Relaxed surfaces of CdBi2S4 (R-3m)

Miller indices refer to the conventional cell with roughly a = 4.0 Å, c = 37.4 Å. A slab's termination, or an adsorbate's site, needn't be the most stable one. Unless it was free, the lattice is the bulk crystal's, which may come from another functional.

A (0001) slab (2 Bi, 1 Cd and 4 S atoms), relaxed in r2SCAN+D4:
7
Lattice="3.986 0 0 -1.993 3.452 0 0 0 24.0635" pbc="T T F"
S 0 0 7.225
Bi 0 2.301 8.659
S 1.993 1.151 10.564
Cd 0 0 12.032
S 0 2.301 13.5
Bi 1.993 1.151 15.404
S 0 0 16.839
